Relaxed surfaces of La3Al5O12 (Ia-3d)

Miller indices refer to the conventional cell with roughly a = 12.5 Å. A slab's termination, or an adsorbate's site, needn't be the most stable one. Unless it was free, the lattice is the bulk crystal's, which may come from another functional.

A (100) slab with AlLa9O14 beyond the crystal's formula (Al76La54O194), relaxed in r2SCAN:
324
Lattice="17.5364 0 0 0 17.5364 0 0 0 31.1402" pbc="T T F"
O 13.45 14.042 8.451
La 11.696 12.889 8.609
La 15.211 15.231 9.214
La 6.491 15.368 9.327
La 15.355 6.528 9.36
La 6.595 6.59 9.373
O 17.27 5.334 9.746
O 8.421 14.087 9.749
O 7.827 4.666 9.758
O 13.435 7.865 9.763
O 5.326 8.499 9.754
O 16.617 13.358 9.78
O 4.617 16.607 9.752
O 14.032 17.259 9.776
O 11.23 14.204 10.322
O 12.608 11.763 10.367
O 7.766 1.621 10.528
O 14.141 2.779 10.516
O 2.788 5.381 10.513
O 10.372 7.809 10.483
O 16.585 10.316 10.506
O 5.362 11.545 10.542
O 1.601 16.549 10.519
O 10.379 0.607 10.619
O 0.589 1.599 10.628
O 3.764 2.773 10.626
O 11.534 3.791 10.627
O 1.653 9.366 10.632
O 9.469 10.456 10.612
O 2.758 12.553 10.626
La 5.447 1.163 10.85
La 1.112 14.25 10.842
La 11.994 16.47 10.816
La 16.462 3.203 10.864
La 9.92 5.468 10.861
La 3.258 7.687 10.869
La 14.336 9.804 10.918
La 7.64 12.024 10.863
Al 14.262 1.031 10.964
Al 7.637 3.353 10.974
Al 1.053 5.501 10.962
Al 12.097 7.668 10.955
Al 5.519 9.809 10.961
Al 16.487 12.05 10.96
Al 9.613 14.376 11.032
Al 3.32 16.417 10.981
Al 8.734 0.143 11.208
Al 13.167 4.254 11.196
Al 4.268 4.397 11.206
O 14.747 5.332 11.203
O 5.345 5.995 11.207
O 7.833 7.189 11.209
O 15.937 7.802 11.202
Al 0.038 8.841 11.2
Al 8.921 8.799 11.175
Al 4.375 13.055 11.209
O 5.961 14.111 11.206
O 16.596 15.928 11.19
O 7.136 16.597 11.19
Al 0.091 17.495 11.198
Al 13.396 13.105 11.29
O 14.117 14.733 11.271
O 7.209 9.716 11.512
O 15.91 0.937 11.591
O 5.98 3.465 11.573
O 12.214 6.021 11.568
O 0.933 7.156 11.571
O 14.836 12.097 11.644
O 3.437 14.765 11.595
O 9.639 15.996 11.639
O 3.727 0.139 12.18
O 13 0.655 12.174
La 2.182 2.178 12.242
La 10.957 2.19 12.241
O 8.896 3.746 12.177
O 0.653 4.256 12.172
O 12.488 8.95 12.155
O 4.286 9.421 12.189
La 2.215 10.97 12.236
O 0.158 12.468 12.192
O 9.389 13.047 12.187
La 10.952 11.019 12.299
Al 6.589 6.588 12.429
Al 15.344 6.558 12.431
Al 6.547 15.364 12.42
Al 15.394 15.371 12.413
O 12.46 13.08 12.802
O 0.72 0.054 12.883
O 8.828 0.761 12.888
O 13.095 3.662 12.88
O 3.65 4.333 12.883
O 9.526 8.871 12.863
O 0.059 9.476 12.874
O 4.318 12.43 12.89
O 5.98 0.996 13.425
O 15.94 3.403 13.428
O 9.754 6.001 13.416
O 3.406 7.176 13.437
O 14.751 9.734 13.425
O 7.16 12.157 13.43
O 0.98 14.748 13.441
O 12.167 15.932 13.394
O 14.073 7.102 13.54
O 7.818 14.827 13.542
O 7.095 5.318 13.552
O 16.614 6.06 13.556
O 6.074 7.862 13.555
O 15.872 14.069 13.553
O 5.292 15.874 13.561
O 14.84 16.618 13.557
Al 4.381 0.023 13.982
Al 13.145 0 13.969
Al 0.003 4.368 13.982
Al 8.777 4.39 13.981
Al 4.374 8.774 13.992
Al 13.143 8.771 13.985
La 7.705 9.883 14.05
Al 0.023 13.161 13.971
Al 8.747 13.158 13.987
Al 7.625 1.127 14.102
La 16.488 1.122 14.062
La 5.424 3.263 14.06
Al 14.293 3.272 14.099
La 12.021 5.427 14.054
Al 3.273 5.526 14.106
Al 9.885 7.648 14.08
La 1.135 7.719 14.067
Al 16.404 9.861 14.09
Al 5.515 12.045 14.109
La 14.198 12.004 14.139
La 3.253 14.211 14.063
Al 12.046 14.289 14.054
Al 1.106 16.399 14.105
La 9.902 16.518 14.073
O 11.485 0.915 14.417
O 3.47 1.674 14.42
O 0.912 2.722 14.418
O 10.437 3.481 14.415
O 2.718 9.68 14.422
O 12.236 10.45 14.41
O 9.692 11.481 14.39
O 1.669 12.241 14.427
O 14.172 1.568 14.584
O 7.741 2.834 14.59
O 1.566 5.414 14.593
O 11.592 7.761 14.569
O 5.4 10.34 14.608
O 16.511 11.568 14.581
O 10.342 14.169 14.552
O 2.813 16.52 14.588
O 13.877 4.477 15.346
O 8.687 8.056 15.332
O 13.226 13.858 15.321
O 8.041 17.463 15.35
O 4.469 5.119 15.356
O 16.818 8.688 15.356
O 5.101 13.24 15.361
O 17.452 16.804 15.364
Al 2.19 2.199 15.571
Al 10.962 2.199 15.569
La 6.576 6.57 15.57
La 15.344 6.566 15.57
Al 2.2 10.963 15.562
Al 10.952 10.963 15.578
La 6.576 15.369 15.57
La 15.344 15.352 15.57
O 16.812 4.477 15.795
O 8.683 5.119 15.784
O 4.466 8.056 15.808
O 13.87 8.688 15.784
O 8.051 13.24 15.779
O 17.463 13.858 15.819
O 13.236 16.804 15.776
O 5.111 17.463 15.79
O 5.411 2.834 16.55
O 11.586 5.414 16.547
O 7.752 10.34 16.533
O 16.516 1.568 16.557
O 1.56 7.761 16.571
O 14.178 11.568 16.559
O 2.81 14.169 16.588
O 10.34 16.52 16.552
O 1.668 0.915 16.723
O 9.682 1.674 16.72
O 12.24 2.722 16.723
O 2.715 3.481 16.726
O 10.434 9.68 16.718
O 0.916 10.45 16.73
O 11.483 12.241 16.713
O 3.46 11.481 16.75
Al 5.528 1.127 17.038
Al 16.396 3.272 17.041
Al 9.879 5.526 17.034
Al 7.637 12.045 17.031
La 16.491 12.004 17.001
Al 12.047 16.399 17.035
La 14.201 1.122 17.078
La 7.728 3.263 17.08
La 1.132 5.427 17.086
Al 3.267 7.648 17.06
La 12.018 7.719 17.073
Al 8.778 8.774 17.148
La 5.448 9.883 17.091
Al 14.285 9.861 17.05
La 9.899 14.211 17.077
Al 1.107 14.289 17.086
La 3.25 16.518 17.067
Al 0.007 0 17.171
Al 8.772 0.023 17.159
Al 4.375 4.39 17.16
Al 13.149 4.368 17.158
Al 0.009 8.771 17.155
Al 4.406 13.158 17.153
Al 13.129 13.161 17.169
O 6.057 5.318 17.588
O 14.075 6.06 17.584
O 16.616 7.102 17.6
O 7.078 7.862 17.585
O 14.816 14.069 17.587
O 5.334 14.827 17.598
O 7.86 15.874 17.579
O 15.849 16.618 17.583
O 7.173 0.996 17.715
O 14.748 3.403 17.712
O 3.398 6.001 17.724
O 9.747 7.176 17.703
O 15.938 9.734 17.715
O 5.992 12.157 17.71
O 12.172 14.748 17.699
O 0.986 15.932 17.746
O 8.834 12.43 18.25
O 12.432 0.054 18.257
O 4.325 0.761 18.252
O 0.058 3.662 18.26
O 9.503 4.333 18.257
O 3.627 8.871 18.277
O 13.093 9.476 18.266
O 0.692 13.08 18.338
Al 6.564 6.588 18.712
Al 15.344 6.558 18.709
Al 6.606 15.364 18.72
Al 15.295 15.371 18.727
La 2.201 11.019 18.841
La 2.195 2.19 18.899
La 10.97 2.178 18.898
La 10.938 10.97 18.904
O 12.995 12.468 18.948
O 9.425 0.139 18.96
O 0.152 0.655 18.966
O 4.257 3.746 18.963
O 12.499 4.256 18.968
O 0.664 8.95 18.985
O 8.866 9.421 18.951
O 3.764 13.047 18.953
O 14.778 0.937 19.549
O 15.853 12.097 19.496
O 9.715 14.765 19.545
O 3.514 15.996 19.501
O 7.173 3.465 19.567
O 0.939 6.021 19.572
O 12.219 7.156 19.569
O 5.943 9.716 19.628
Al 4.419 0.143 19.932
Al 17.521 4.254 19.944
Al 8.885 4.397 19.934
O 15.942 5.332 19.937
O 7.807 5.995 19.933
O 5.319 7.189 19.931
O 14.752 7.802 19.938
Al 13.114 8.841 19.94
Al 8.777 13.055 19.931
Al 17.293 13.105 19.85
O 7.192 14.111 19.935
O 16.572 14.733 19.87
Al 13.061 17.495 19.942
Al 4.232 8.799 19.965
O 14.092 15.928 19.95
O 6.017 16.597 19.95
Al 3.539 14.376 20.108
Al 16.427 1.031 20.176
Al 5.515 3.353 20.166
Al 12.099 5.501 20.178
Al 1.055 7.668 20.185
Al 7.633 9.809 20.179
La 16.353 9.804 20.223
Al 14.201 12.05 20.18
Al 9.832 16.417 20.159
La 7.705 1.163 20.29
La 14.227 3.203 20.276
La 3.232 5.468 20.279
La 9.895 7.687 20.271
La 5.512 12.024 20.277
La 12.04 14.25 20.298
La 1.159 16.47 20.324
O 2.774 0.607 20.521
O 12.563 1.599 20.512
O 9.388 2.773 20.514
O 1.619 3.791 20.514
O 11.499 9.366 20.508
O 3.683 10.456 20.528
O 10.394 12.553 20.514
O 5.386 1.621 20.612
O 16.548 2.779 20.624
O 10.364 5.381 20.628
O 14.104 10.316 20.635
O 7.791 11.545 20.598
O 11.551 16.549 20.621
O 2.78 7.809 20.657
O 0.544 11.763 20.773
O 1.922 14.204 20.818
O 5.325 4.666 21.382
O 13.419 5.334 21.394
O 17.254 7.865 21.377
O 7.826 8.499 21.386
O 14.071 13.358 21.36
O 4.731 14.087 21.391
O 8.536 16.607 21.388
O 16.657 17.259 21.364
La 15.334 6.528 21.781
La 6.558 6.59 21.768
La 6.661 15.368 21.813
La 15.477 15.231 21.926
La 1.456 12.889 22.531
O 17.239 14.042 22.689

A (100) slab with AlLa9O14 beyond the crystal's formula (Al76La54O194, net moment 1.9 μB), relaxed in r2SCAN:
324
Lattice="17.5364 0 0 0 17.5364 0 0 0 31.1402" pbc="T T F"
La 11.608 12.609 8.752
O 13.556 13.579 9.222
La 15.223 15.168 9.33
La 6.441 15.374 9.338
La 15.357 6.537 9.367
La 6.594 6.591 9.376
O 17.269 5.335 9.747
O 8.319 14.089 9.741
O 7.826 4.669 9.752
O 13.44 7.852 9.77
O 5.329 8.503 9.754
O 16.703 13.357 9.768
O 4.592 16.626 9.758
O 14.006 17.229 9.766
O 11.096 14.2 10.176
O 7.769 1.621 10.518
O 14.138 2.772 10.506
O 2.789 5.385 10.513
O 10.377 7.815 10.482
O 16.607 10.297 10.486
O 5.351 11.548 10.547
O 12.517 11.55 10.496
O 1.598 16.566 10.523
O 10.388 0.592 10.629
O 0.595 1.616 10.643
O 3.765 2.78 10.631
O 11.535 3.792 10.616
O 1.666 9.368 10.647
O 9.464 10.472 10.573
O 2.762 12.562 10.634
La 11.992 16.424 10.848
Al 14.254 1.016 10.942
La 5.445 1.174 10.867
La 16.456 3.204 10.869
La 9.924 5.472 10.861
La 3.258 7.69 10.879
La 14.335 9.802 10.935
La 7.623 12.022 10.878
Al 16.526 12.033 10.929
La 1.123 14.26 10.876
Al 7.641 3.354 10.968
Al 1.053 5.503 10.964
Al 12.101 7.67 10.964
Al 5.516 9.811 10.964
Al 9.548 14.385 10.991
Al 3.307 16.433 10.999
Al 13.452 13.125 11.073
Al 8.735 0.143 11.206
Al 13.166 4.251 11.192
Al 4.267 4.403 11.208
O 14.746 5.329 11.2
O 5.348 5.999 11.208
O 7.835 7.197 11.2
O 15.945 7.795 11.205
Al 0.044 8.845 11.207
Al 8.929 8.814 11.164
Al 4.367 13.061 11.23
O 5.934 14.119 11.216
O 16.612 15.925 11.203
O 7.119 16.603 11.182
Al 0.096 17.508 11.199
O 14.15 14.799 11.384
O 7.209 9.719 11.511
O 15.908 0.925 11.563
O 5.985 3.469 11.573
O 12.211 6.017 11.569
O 0.936 7.158 11.572
O 14.86 12.106 11.553
O 3.432 14.783 11.618
O 9.612 15.99 11.63
O 3.723 0.153 12.193
O 13.008 0.653 12.17
La 10.964 2.186 12.231
O 8.898 3.749 12.171
O 0.654 4.261 12.175
O 12.492 8.933 12.175
O 4.289 9.425 12.195
La 2.215 10.975 12.246
O 0.158 12.459 12.202
O 9.368 13.06 12.165
La 2.181 2.191 12.255
La 10.964 11.026 12.316
Al 6.594 6.596 12.428
Al 15.346 6.556 12.433
Al 6.534 15.373 12.423
Al 15.423 15.4 12.462
O 12.487 13.122 12.676
O 0.716 0.056 12.89
O 8.823 0.764 12.883
O 13.094 3.665 12.876
O 3.653 4.344 12.886
O 9.522 8.879 12.856
O 0.054 9.485 12.882
O 4.312 12.436 12.906
O 5.978 1.006 13.428
O 15.94 3.407 13.426
O 9.755 6.009 13.409
O 3.406 7.184 13.441
O 14.757 9.759 13.431
O 7.154 12.164 13.429
O 12.16 15.955 13.379
O 7.098 5.325 13.55
O 14.079 7.108 13.541
O 0.981 14.75 13.467
O 7.809 14.836 13.538
O 16.616 6.062 13.558
O 6.075 7.867 13.556
O 15.902 14.08 13.581
O 5.288 15.888 13.567
O 14.868 16.653 13.591
Al 4.378 0.032 13.991
Al 13.147 0.015 13.968
Al 0.004 4.377 13.986
Al 8.78 4.397 13.976
Al 4.374 8.781 13.997
Al 13.146 8.788 13.988
Al 0.031 13.152 14.003
Al 8.745 13.167 13.974
Al 12.05 14.281 13.972
Al 7.626 1.136 14.1
La 16.487 1.129 14.067
La 5.425 3.273 14.065
Al 14.292 3.282 14.097
La 12.023 5.437 14.05
Al 3.273 5.535 14.11
La 1.132 7.728 14.072
Al 9.886 7.657 14.074
La 7.706 9.89 14.05
Al 16.408 9.886 14.11
Al 5.513 12.052 14.12
La 14.221 12.059 14.056
La 3.246 14.214 14.091
Al 1.106 16.406 14.119
La 9.902 16.521 14.068
O 11.483 0.926 14.41
O 3.472 1.686 14.43
O 0.914 2.732 14.424
O 10.438 3.491 14.406
O 2.718 9.688 14.427
O 12.24 10.472 14.408
O 9.68 11.494 14.401
O 1.676 12.25 14.431
O 10.349 14.168 14.509
O 14.169 1.582 14.587
O 7.742 2.842 14.588
O 1.566 5.421 14.595
O 11.59 7.77 14.573
O 5.402 10.346 14.611
O 16.515 11.59 14.61
O 2.814 16.529 14.599
O 13.877 4.486 15.343
O 8.686 8.062 15.328
O 13.209 13.855 15.266
O 8.042 17.472 15.346
O 4.468 5.126 15.36
O 16.82 8.695 15.362
O 5.105 13.253 15.369
O 17.456 16.817 15.374
Al 2.191 2.21 15.58
Al 10.962 2.21 15.56
La 6.576 6.577 15.57
La 15.344 6.577 15.57
Al 2.2 10.973 15.567
Al 10.953 10.973 15.573
La 6.576 15.379 15.57
La 15.344 15.356 15.57
O 16.812 4.486 15.797
O 8.684 5.126 15.781
O 4.466 8.062 15.812
O 13.869 8.695 15.778
O 8.048 13.253 15.771
O 13.233 16.817 15.766
O 5.111 17.472 15.794
O 17.479 13.855 15.874
O 11.586 5.421 16.545
O 7.75 10.346 16.529
O 14.174 11.59 16.53
O 10.338 16.529 16.541
O 16.519 1.582 16.553
O 5.41 2.842 16.552
O 1.563 7.77 16.567
O 2.803 14.168 16.631
O 1.669 0.926 16.73
O 9.681 1.686 16.71
O 12.238 2.732 16.716
O 2.714 3.491 16.734
O 10.434 9.688 16.714
O 0.913 10.472 16.732
O 3.473 11.494 16.74
O 11.476 12.25 16.709
Al 5.527 1.136 17.04
Al 16.396 3.282 17.043
Al 9.88 5.535 17.03
Al 14.281 9.886 17.03
Al 7.64 12.052 17.02
La 9.906 14.214 17.05
Al 12.046 16.406 17.021
Al 8.774 0.032 17.149
La 14.202 1.129 17.073
La 7.728 3.273 17.075
La 1.129 5.437 17.09
Al 3.266 7.657 17.066
La 12.02 7.728 17.068
Al 8.778 8.781 17.144
La 5.447 9.89 17.09
La 16.467 12.059 17.084
Al 13.122 13.152 17.137
La 3.251 16.521 17.072
Al 0.005 0.015 17.172
Al 4.373 4.397 17.165
Al 13.149 4.377 17.155
Al 0.007 8.788 17.152
Al 4.407 13.167 17.166
Al 1.102 14.281 17.168
O 15.821 16.653 17.55
O 6.054 5.325 17.591
O 14.073 6.062 17.582
O 16.61 7.108 17.6
O 7.077 7.867 17.584
O 14.787 14.08 17.559
O 5.344 14.836 17.603
O 7.864 15.888 17.573
O 7.174 1.006 17.712
O 14.748 3.407 17.714
O 3.398 6.009 17.731
O 9.746 7.184 17.699
O 15.932 9.759 17.709
O 5.999 12.164 17.711
O 12.171 14.75 17.673
O 0.992 15.955 17.761
O 8.841 12.436 18.234
O 12.436 0.056 18.25
O 4.329 0.764 18.257
O 0.058 3.665 18.264
O 9.499 4.344 18.254
O 3.631 8.879 18.284
O 13.099 9.485 18.258
O 0.665 13.122 18.464
Al 6.559 6.596 18.712
Al 15.343 6.556 18.707
Al 6.618 15.373 18.717
Al 15.266 15.4 18.678
La 2.188 11.026 18.824
O 9.429 0.153 18.947
La 2.188 2.186 18.909
La 10.971 2.191 18.886
O 8.863 9.425 18.945
La 10.938 10.975 18.894
O 12.995 12.459 18.938
O 0.145 0.653 18.97
O 4.254 3.749 18.969
O 12.499 4.261 18.965
O 0.661 8.933 18.965
O 3.784 13.06 18.976
O 9.72 14.783 19.522
O 3.54 15.99 19.51
O 14.78 0.925 19.577
O 7.167 3.469 19.567
O 0.941 6.017 19.571
O 12.216 7.158 19.568
O 5.943 9.719 19.629
O 15.829 12.106 19.588
O 16.539 14.799 19.756
Al 4.417 0.143 19.934
Al 17.523 4.251 19.948
Al 8.885 4.403 19.932
O 15.943 5.329 19.94
O 7.804 5.999 19.932
O 5.318 7.197 19.94
O 14.744 7.795 19.935
Al 13.109 8.845 19.933
Al 8.785 13.061 19.91
O 7.218 14.119 19.924
O 14.077 15.925 19.937
Al 13.056 17.508 19.941
Al 4.223 8.814 19.977
O 6.034 16.603 19.959
Al 17.236 13.125 20.067
Al 3.604 14.385 20.149
Al 9.845 16.433 20.141
Al 16.435 1.016 20.198
Al 5.511 3.354 20.172
Al 12.1 5.503 20.176
Al 1.052 7.67 20.176
Al 7.636 9.811 20.176
La 16.353 9.802 20.205
Al 14.163 12.033 20.211
La 7.708 1.174 20.274
La 14.232 3.204 20.271
La 3.228 5.472 20.279
La 9.894 7.69 20.261
La 5.529 12.022 20.262
La 12.029 14.26 20.264
La 1.161 16.424 20.292
O 2.764 0.592 20.511
O 12.557 1.616 20.497
O 9.387 2.78 20.509
O 1.618 3.792 20.524
O 11.487 9.368 20.493
O 10.39 12.562 20.506
O 5.383 1.621 20.622
O 16.551 2.772 20.634
O 10.363 5.385 20.627
O 3.688 10.472 20.567
O 7.802 11.548 20.593
O 0.635 11.55 20.644
O 11.554 16.566 20.617
O 2.775 7.815 20.658
O 14.081 10.297 20.654
O 2.056 14.2 20.964
O 5.326 4.669 21.388
O 13.42 5.335 21.393
O 17.249 7.852 21.37
O 7.823 8.503 21.386
O 13.985 13.357 21.372
O 4.833 14.089 21.399
O 8.561 16.626 21.382
O 16.683 17.229 21.374
La 15.332 6.537 21.773
La 6.559 6.591 21.764
La 15.466 15.168 21.81
La 6.711 15.374 21.803
O 17.132 13.579 21.918
La 1.544 12.609 22.388
